Relaxed structures: In0.125Ga0.875N/Al0.375Ga0.625N on In0.3125Al0.6875N(0001)

Each layer is strained to the substrate's lattice, and an alloy is one quasirandom cell.

Bulk Al0.375Ga0.625N, strained in its (0001) plane (6 Al, 10 Ga and 16 N atoms), relaxed in r2SCAN+rVV10:
32
Lattice="6.48 0 0 -3.24 5.6118 0 0 0 10.0749" pbc="T T T"
N 1.58 0.955 0.627
N 4.9 0.952 0.618
N 3.237 3.747 0.596
N 0.002 3.701 0.666
Al -0.002 1.868 1.225
Ga 3.242 1.872 1.201
Ga -1.623 4.676 1.225
Ga 1.622 4.679 1.226
N -0.003 1.912 3.135
N 3.243 1.873 3.158
N -1.587 4.654 3.189
N 1.586 4.657 3.184
Ga 1.616 0.939 3.741
Ga 4.864 0.936 3.753
Al 0.002 3.736 3.753
Ga 3.237 3.742 3.763
N 1.621 0.938 5.694
N 4.859 0.896 5.715
N 0.037 3.759 5.667
N 3.204 3.758 5.725
Ga -0.001 1.873 6.284
Ga 3.241 1.868 6.303
Ga -1.615 4.676 6.282
Al 1.616 4.676 6.285
N 0.001 1.83 8.24
N -1.651 4.699 8.244
N 1.651 4.699 8.191
N 3.24 1.867 8.274
Al 1.617 0.936 8.801
Al 4.864 0.931 8.79
Ga 0.005 3.741 8.791
Al 3.235 3.746 8.776

A superlattice of the two layers (8 Al, 36 Ga, 4 In and 48 N atoms), relaxed in r2SCAN:
96
Lattice="6.48 0 0 -3.24 5.6118 0 0 0 30.8301" pbc="T T T"
N 1.724 0.89 0.624
N 4.756 0.89 0.626
N 0 3.855 0.595
N 3.24 3.733 0.684
In 0 1.867 1.297
Ga 3.24 1.862 1.317
Ga -1.621 4.69 1.271
Ga 1.621 4.69 1.271
N -1.713 4.74 3.227
N 1.713 4.739 3.227
N 3.24 1.869 3.305
N 0 1.768 3.41
Ga 3.24 3.757 3.901
Ga 1.625 0.923 3.959
Ga 4.856 0.923 3.958
In 0 3.775 3.974
N 1.626 0.924 5.929
N 4.855 0.924 5.929
N 3.24 3.744 5.884
N 0 3.742 6.095
Ga 3.24 1.877 6.524
Ga 0 1.849 6.575
Ga -1.641 4.677 6.576
Ga 1.642 4.677 6.576
N 0 1.861 8.545
N 3.24 1.884 8.478
N -1.639 4.674 8.521
N 1.64 4.674 8.521
Ga 1.645 0.93 9.108
Ga 4.836 0.93 9.108
Ga 3.24 3.732 9.148
Ga 0 3.761 9.105
N 1.73 0.888 11.041
N 4.751 0.888 11.041
N 3.24 3.731 11.11
N 0 3.858 11.064
In 0.001 1.857 11.71
Ga 3.24 1.86 11.745
Ga -1.626 4.695 11.705
Ga 1.627 4.695 11.705
N 3.24 1.869 13.735
N -1.717 4.746 13.659
N 1.717 4.746 13.659
N 0.001 1.768 13.823
Ga 3.24 3.759 14.333
Ga 1.62 0.929 14.393
Ga 4.86 0.929 14.392
In 0 3.776 14.384
N 3.24 3.746 16.31
N 1.588 0.946 16.366
N 4.892 0.946 16.363
N 0 3.701 16.509
Ga 3.241 1.872 16.937
Al -0.001 1.858 16.975
Ga -1.631 4.676 16.988
Ga 1.631 4.678 16.984
N -0.002 1.896 18.875
N 3.242 1.872 18.888
N -1.596 4.652 18.937
N 1.595 4.655 18.929
Ga 1.617 0.936 19.486
Ga 4.863 0.933 19.495
Al 0.003 3.729 19.479
Ga 3.236 3.736 19.516
N 1.623 0.936 21.427
N 4.857 0.893 21.446
N 0.038 3.755 21.388
N 3.204 3.753 21.463
Ga -0.001 1.872 22.013
Ga 3.241 1.864 22.042
Ga -1.612 4.672 22.012
Al 1.613 4.673 22.015
N 1.649 4.697 23.911
N 0 1.829 23.959
N 3.239 1.864 23.998
N -1.65 4.697 23.964
Al 1.613 0.934 24.523
Al 4.866 0.928 24.515
Ga 0.004 3.738 24.518
Al 3.234 3.746 24.493
N 1.576 0.955 26.413
N 4.903 0.952 26.407
N 3.236 3.749 26.374
N 0.001 3.698 26.459
Al -0.001 1.867 27.028
Ga 3.24 1.876 26.976
Ga -1.628 4.676 27.01
Ga 1.625 4.676 27.016
N -0.001 1.914 28.939
N 3.24 1.881 28.916
N -1.593 4.653 28.958
N 1.592 4.654 28.961
Ga 1.636 0.933 29.521
Ga 4.842 0.933 29.524
Al -0.001 3.757 29.531
Ga 3.24 3.737 29.553

A superlattice of the two layers (8 Al, 37 Ga, 3 In and 48 N atoms), relaxed in r2SCAN:
96
Lattice="6.48 0 0 -3.24 5.6118 0 0 0 30.8301" pbc="T T T"
N 1.717 4.734 0.604
N 0.002 1.762 0.665
N 3.242 1.87 0.73
N -1.711 4.732 0.662
Ga 1.611 0.93 1.331
Ga 4.874 0.923 1.322
In 0.012 3.747 1.34
Ga 3.236 3.758 1.316
N 1.615 0.935 3.308
N 4.866 0.931 3.302
N 3.237 3.748 3.289
N 0.002 3.741 3.468
Ga 3.241 1.876 3.905
Ga -0.001 1.855 3.975
Ga -1.639 4.683 3.957
Ga 1.638 4.683 3.962
N -0.001 1.865 5.945
N 3.241 1.881 5.866
N -1.636 4.678 5.909
N 1.636 4.679 5.912
Ga 1.645 0.932 6.508
Ga 4.835 0.932 6.51
Ga 3.24 3.734 6.533
Ga 0 3.765 6.507
N 1.728 0.89 8.445
N 4.751 0.891 8.447
N 3.24 3.732 8.501
N -0.001 3.859 8.468
In 0 1.86 9.124
Ga 3.239 1.864 9.148
Ga -1.629 4.695 9.106
Ga 1.628 4.694 9.106
N 3.239 1.872 11.143
N -1.719 4.742 11.065
N 1.718 4.741 11.065
N 0 1.767 11.243
Ga 1.624 0.925 11.8
Ga 4.855 0.925 11.797
In -0.001 3.778 11.802
Ga 3.24 3.759 11.753
N 3.24 3.745 13.744
N 1.626 0.922 13.776
N 4.853 0.922 13.772
N -0.001 3.743 13.925
Ga -0.002 1.852 14.413
Ga 3.241 1.872 14.379
Ga -1.635 4.676 14.432
Ga 1.633 4.678 14.427
N 3.242 1.872 16.341
N -0.003 1.899 16.379
N -1.597 4.653 16.391
N 1.594 4.656 16.382
Ga 1.621 0.934 16.957
Ga 4.857 0.931 16.968
Al 0.002 3.738 16.95
Ga 3.235 3.737 16.977
N 1.625 0.935 18.902
N 4.855 0.893 18.922
N 0.037 3.759 18.862
N 3.203 3.754 18.932
Ga -0.001 1.873 19.489
Ga 3.241 1.865 19.519
Ga -1.614 4.672 19.492
Al 1.613 4.672 19.494
N 0 1.828 21.44
N -1.651 4.696 21.447
N 1.651 4.695 21.393
N 3.239 1.865 21.48
Al 1.614 0.933 22.008
Al 4.865 0.927 21.996
Ga 0.004 3.738 22.001
Al 3.234 3.745 21.985
N 4.901 0.949 23.891
N 1.578 0.952 23.901
N 0.001 3.699 23.942
N 3.237 3.747 23.872
Al -0.002 1.867 24.506
Ga 3.242 1.87 24.474
Ga -1.623 4.675 24.508
Ga 1.621 4.677 24.508
N -0.003 1.913 26.409
N 3.243 1.871 26.421
N -1.584 4.653 26.465
N 1.584 4.655 26.459
Ga 1.619 0.941 27.018
Ga 4.861 0.938 27.026
Al 0.003 3.735 27.04
Ga 3.237 3.737 27.035
N 1.627 0.943 28.961
N 4.856 0.9 28.978
N 0.038 3.758 28.956
N 3.205 3.752 28.984
Al 1.633 4.684 29.55
Ga -0.001 1.857 29.555
Ga 3.243 1.871 29.59
Ga -1.631 4.683 29.551
